Relaxed structures from a DFT study of a free-standing (10-10) film of 6 cation layers cut from wurtzite (P63mc) ZnO; 2×1 cell, with 1 H2O taken up on each face per 34 Å² cell

They can include metastable forms, forms that only their symmetry keeps from distorting, and reference structures, such as a clean host or a free molecule. Many lattices were held, and may come from another functional. Learned potentials proposed many of the starting structures, and made any amorphous part.

A film (4 H, 26 O and 24 Zn atoms), relaxed in r2SCAN+rVV10:
54
Lattice="6.4613 0 0 0 5.2 0 0 0 33.6" pbc="T T F"
H 6.038 4.018 6.979
O 0.1 3.872 7.769
H 0.003 2.525 8.507
Zn 6.457 5.132 9.179
O 6.458 1.894 9.324
O 3.232 1.931 9.363
Zn 3.217 0.098 9.685
Zn 1.659 2.58 10.232
Zn 4.802 2.583 10.235
O 1.566 4.544 10.283
O 4.875 4.549 10.279
O 1.606 1.954 12.125
O 4.859 1.955 12.126
Zn 1.586 5.182 12.159
Zn 4.872 5.183 12.157
Zn 3.232 2.574 13.046
Zn 0.002 2.574 13.069
O 6.459 4.547 13.1
O 3.229 4.555 13.054
O 0.007 1.953 14.938
O 3.237 1.956 14.921
Zn 3.236 5.179 14.926
Zn 0.005 5.181 14.96
Zn 1.625 2.579 15.862
Zn 4.85 2.58 15.861
O 1.627 4.554 15.873
O 4.844 4.554 15.873
O 1.616 1.952 17.728
O 4.861 1.952 17.727
Zn 1.619 5.177 17.739
Zn 4.856 5.178 17.739
Zn 3.239 2.576 18.639
Zn 0.008 2.573 18.675
O 0.007 4.55 18.677
O 3.238 4.547 18.66
O 0.007 1.936 20.543
O 3.24 1.927 20.495
Zn 3.236 5.153 20.531
Zn 0.006 5.155 20.554
Zn 1.651 2.556 21.437
Zn 4.826 2.558 21.441
O 1.632 4.528 21.471
O 4.841 4.53 21.471
O 1.663 1.911 23.311
O 4.817 1.917 23.318
Zn 1.573 5.145 23.364
Zn 4.889 5.15 23.363
Zn 0.013 2.668 23.911
O 0 4.5 24.235
O 3.235 4.457 24.273
Zn 3.233 2.492 24.417
H 3.224 5.086 25.09
O 3.119 1.235 25.828
H 3.639 1.382 26.621

A film (4 H, 26 O and 24 Zn atoms), relaxed in r2SCAN+rVV10:
54
Lattice="6.4613 0 0 0 5.2 0 0 0 33.4" pbc="T T F"
H 2.797 4.061 6.98
O 3.321 3.917 7.769
H 3.216 2.569 8.507
Zn 3.208 5.174 9.18
O 3.207 1.938 9.324
O 6.442 1.976 9.364
Zn 6.429 0.143 9.687
Zn 1.552 2.626 10.236
Zn 4.869 2.622 10.232
O 1.625 4.592 10.279
O 4.778 4.587 10.284
O 1.603 1.993 12.125
O 4.811 1.992 12.123
Zn 1.618 0.022 12.157
Zn 4.792 0.021 12.16
Zn 6.438 2.609 13.044
O 6.436 4.59 13.05
Zn 3.208 2.609 13.068
O 3.204 4.581 13.098
O 3.209 1.974 14.933
O 6.439 1.976 14.914
Zn 6.439 5.199 14.923
Zn 3.207 0.002 14.961
Zn 1.59 2.592 15.857
Zn 4.827 2.592 15.857
O 1.585 4.567 15.868
O 4.83 4.567 15.867
O 1.602 1.952 17.72
O 4.821 1.952 17.719
Zn 1.597 5.177 17.739
Zn 4.824 5.177 17.738
Zn 6.442 2.572 18.634
Zn 3.212 2.57 18.664
O 3.211 4.546 18.671
O 6.441 4.543 18.66
O 3.217 1.929 20.53
O 6.446 1.92 20.492
Zn 6.441 5.144 20.536
Zn 3.214 5.147 20.551
Zn 1.578 2.555 21.42
Zn 4.855 2.554 21.422
O 1.59 4.525 21.466
O 4.834 4.525 21.472
O 1.575 1.921 23.307
O 4.866 1.917 23.311
Zn 1.6 5.14 23.373
Zn 4.817 5.136 23.385
Zn 3.222 2.704 23.875
O 3.205 4.527 24.236
Zn 6.447 2.628 24.264
O 6.444 4.534 24.301
H 6.435 0.375 25.301
O 6.405 1.311 25.809
H 0.686 1.326 26.42

A film (4 H, 26 O and 24 Zn atoms), relaxed in r2SCAN+rVV10:
54
Lattice="6.4613 0 0 0 5.2 0 0 0 33.5" pbc="T T F"
H 4.999 0.101 7.007
O 4.982 4.799 7.826
H 6.266 2.284 8.345
Zn 3.446 0.017 9.166
O 3.27 1.918 9.194
O 6.43 1.964 9.243
Zn 6.35 5.102 9.224
O 1.64 4.596 9.913
Zn 1.727 2.607 10.038
Zn 4.717 2.575 10.233
O 4.867 4.507 10.371
O 1.603 1.969 11.915
Zn 1.627 5.185 11.865
O 4.845 1.95 12.09
Zn 4.85 5.188 12.17
Zn 0.034 2.593 12.926
Zn 3.184 2.58 12.939
O 0.082 4.566 12.937
O 3.161 4.558 12.942
O 0.013 1.962 14.794
O 3.214 1.959 14.805
Zn 0.029 5.187 14.802
Zn 3.204 5.183 14.81
Zn 4.849 2.584 15.708
O 4.849 4.564 15.707
Zn 1.609 2.585 15.754
O 1.614 4.556 15.77
O 1.607 1.959 17.615
O 4.855 1.961 17.579
Zn 1.609 5.185 17.63
Zn 4.852 5.183 17.581
Zn 3.24 2.588 18.506
Zn 6.452 2.585 18.546
O 3.242 4.561 18.528
O 6.45 4.561 18.551
O 3.239 1.955 20.367
O 6.46 1.963 20.417
Zn 3.236 5.181 20.399
Zn 6.456 5.181 20.424
Zn 1.647 2.589 21.303
Zn 4.82 2.59 21.321
O 1.627 4.562 21.338
O 4.834 4.562 21.351
O 1.664 1.952 23.18
O 4.817 1.957 23.198
Zn 1.572 5.186 23.232
Zn 4.888 5.19 23.242
Zn 0.016 2.707 23.784
O 0.001 4.54 24.106
O 3.23 4.502 24.148
Zn 3.23 2.538 24.292
H 3.217 5.132 24.965
O 3.113 1.281 25.703
H 3.636 1.427 26.493
